Relaxed structures from a DFT study of these cases:
- the reaction Mg* + Cl* + NH3(g) → Mg(NH2)* + HCl(g) at a top Mg atom (originally bonded to 5 Cl) on MgCl2(10-14)
- the reaction Mg(NH2)* + Cl* → Mg vacancy + MgCl(NH2)(g) at a top Mg atom (originally bonded to 5 Cl) on MgCl2(10-14)
- the reaction Mg* + 2 Cl* → Mg vacancy + MgCl2(g) at a top Mg atom (originally bonded to 5 Cl) on MgCl2(10-14)
- the reaction Mg* + 2 Cl* + NH3(g) → Mg vacancy + MgCl(NH2)(g) + HCl(g) at a top Mg atom (originally bonded to 5 Cl) on MgCl2(10-14)
- the etch reaction MgCl2(s) + NH3(g) → MgCl(NH2)(g) + HCl(g) of bulk MgCl2 (R-3m)
- a top Mg atom (originally bonded to 5 Cl) carrying 1 NH2 (the surface has 1 Cl fewer) on MgCl2(10-14)

They can include metastable forms and reference structures, such as a clean host or a free molecule. Learned potentials proposed many of the starting structures, and made any amorphous part.

A slab (47 Cl, 2 H, 24 Mg and 1 N atoms), relaxed in r2SCAN+rVV10 with the first 18 atoms held:
74
Lattice="13.0282 0 0 -5.1109 11.9838 0 0 0 27.5" pbc="T T F"
Cl 9.892 1.832 6.002
Cl 6.869 3.83 6.003
Cl 3.846 5.826 6.003
Cl 0.823 7.823 6.002
Cl -2.2 9.82 6
Cl 7.805 11.818 6
Cl 5.068 1.102 6.438
Cl 2.045 3.099 6.439
Cl -0.978 5.096 6.438
Cl 9.027 7.093 6.437
Cl 6.004 9.091 6.437
Cl 2.981 11.088 6.437
Mg 7.574 1.609 6.532
Mg 4.551 3.606 6.533
Mg 1.528 5.603 6.533
Mg -1.496 7.6 6.531
Mg 8.51 9.597 6.531
Mg 5.486 11.595 6.531
Mg 4.958 0.936 8.925
Mg 1.937 2.936 8.921
Mg -1.088 4.933 8.921
Mg 8.919 6.924 8.923
Mg 5.894 8.922 8.916
Mg 2.869 10.92 8.916
Cl 2.508 0.513 8.979
Cl 7.431 1.385 8.959
Cl -0.509 2.519 8.976
Cl 4.411 3.388 8.958
Cl 9.491 4.508 8.979
Cl 1.387 5.39 8.956
Cl 6.464 6.504 8.979
Cl -1.641 7.386 8.956
Cl 3.44 8.495 8.966
Cl 8.363 9.377 8.958
Cl 0.422 10.494 8.98
Cl 5.339 11.371 8.957
Cl 4.897 0.836 11.443
Cl 10.001 1.96 11.421
Cl 1.89 2.85 11.436
Cl 6.958 3.948 11.444
Cl -1.147 4.855 11.438
Cl 8.852 6.829 11.445
Cl 0.902 7.947 11.45
Cl 5.821 8.828 11.441
Cl -2.124 9.949 11.445
Cl 2.812 10.816 11.443
Cl 7.883 11.969 11.422
Mg 2.435 0.42 11.505
Mg -0.56 2.438 11.505
Mg 9.436 4.404 11.508
Cl 3.932 5.944 11.452
Mg 6.409 6.395 11.498
Mg 3.367 8.381 11.473
Mg 0.345 10.402 11.498
H 5.11 11.013 13.625
Mg 9.883 1.603 13.834
Mg 7.603 11.738 13.84
Mg 6.836 3.686 13.865
Mg 3.801 5.716 13.874
Mg 0.734 7.738 13.872
Mg -2.321 9.738 13.866
Cl 2.3 0.23 13.973
Cl -0.652 2.3 13.974
Cl 9.306 4.195 13.975
Cl 6.292 6.222 13.977
Cl 3.278 8.249 13.964
Cl 0.231 10.222 13.978
N 5.57 11.72 14.197
Cl 7.534 1.45 14.369
Cl 4.507 3.489 14.387
Cl 1.479 5.531 14.419
Cl -1.594 7.514 14.382
Cl 8.381 9.514 14.384
H 5.362 11.401 15.142

A slab (47 Cl, 2 H, 24 Mg and 1 N atoms), relaxed in r2SCAN+rVV10 with the first 18 atoms held:
74
Lattice="13.0282 0 0 -5.1109 11.9838 0 0 0 27.5" pbc="T T F"
Cl 9.892 1.832 6.002
Cl 6.869 3.83 6.003
Cl 3.846 5.826 6.003
Cl 0.823 7.823 6.002
Cl -2.2 9.82 6
Cl 7.805 11.818 6
Cl 5.068 1.102 6.438
Cl 2.045 3.099 6.439
Cl -0.978 5.096 6.438
Cl 9.027 7.093 6.437
Cl 6.004 9.091 6.437
Cl 2.981 11.088 6.437
Mg 7.574 1.609 6.532
Mg 4.551 3.606 6.533
Mg 1.528 5.603 6.533
Mg -1.496 7.6 6.531
Mg 8.51 9.597 6.531
Mg 5.486 11.595 6.531
Mg 4.963 0.946 8.913
Cl -0.509 2.508 8.939
Mg 1.934 2.935 8.902
Mg -1.096 4.931 8.917
Cl 1.392 5.391 8.946
Mg 8.918 6.912 8.943
Mg 5.893 8.92 8.925
Mg 2.875 10.934 8.925
Cl 2.52 0.507 8.963
Cl 7.432 1.397 8.961
Cl 4.414 3.392 8.956
Cl 6.454 6.498 8.995
Cl -1.643 7.392 8.957
Cl 3.436 8.508 8.987
Cl 8.358 9.369 8.963
Cl 0.421 10.51 8.982
Cl 5.344 11.369 8.961
Cl 9.493 4.52 9.06
Cl 10.032 1.952 11.447
Mg -0.568 2.423 11.449
Cl 1.895 2.839 11.392
Cl -1.054 4.864 11.404
Cl -2.122 9.961 11.434
Cl 7.89 11.948 11.445
Mg 2.427 0.423 11.477
Cl 4.896 0.86 11.453
Cl 6.971 3.946 11.465
Cl 3.895 5.962 11.459
Mg 6.391 6.396 11.509
Cl 8.819 6.852 11.487
Cl 0.888 7.972 11.462
Mg 3.364 8.428 11.494
Cl 5.816 8.811 11.471
Mg 0.348 10.418 11.492
Cl 2.798 10.844 11.453
Mg 9.511 4.431 11.686
Mg 6.253 3.566 13.7
N 9.739 4.163 13.724
Mg -2.368 9.761 13.847
Mg 9.932 2.119 13.911
Cl -0.495 2.338 13.924
Mg 3.596 5.766 13.865
Mg 0.676 7.813 13.882
Mg 7.688 11.829 13.878
Cl 2.334 0.239 13.969
H 10.589 4.676 13.957
Cl 6.17 6.031 14.034
Cl 3.235 8.246 13.983
Cl 0.2 10.261 13.986
Cl 4.019 3.441 14.288
H 9.046 4.595 14.328
Cl -1.661 7.551 14.383
Cl 8.333 9.572 14.373
Cl 1.303 5.611 14.487
Cl 5.384 11.807 14.496
Cl 7.563 1.895 14.593

A molecule (1 Cl, 2 H, 1 Mg and 1 N atoms), relaxed in r2SCAN+rVV10:
5
pbc="F F F"
Mg 0.892 0.18 0.185
Cl 2.99 0.602 0.622
N -0.907 -0.183 -0.191
H -1.628 0.491 -0.402
H -1.347 -1.091 -0.213
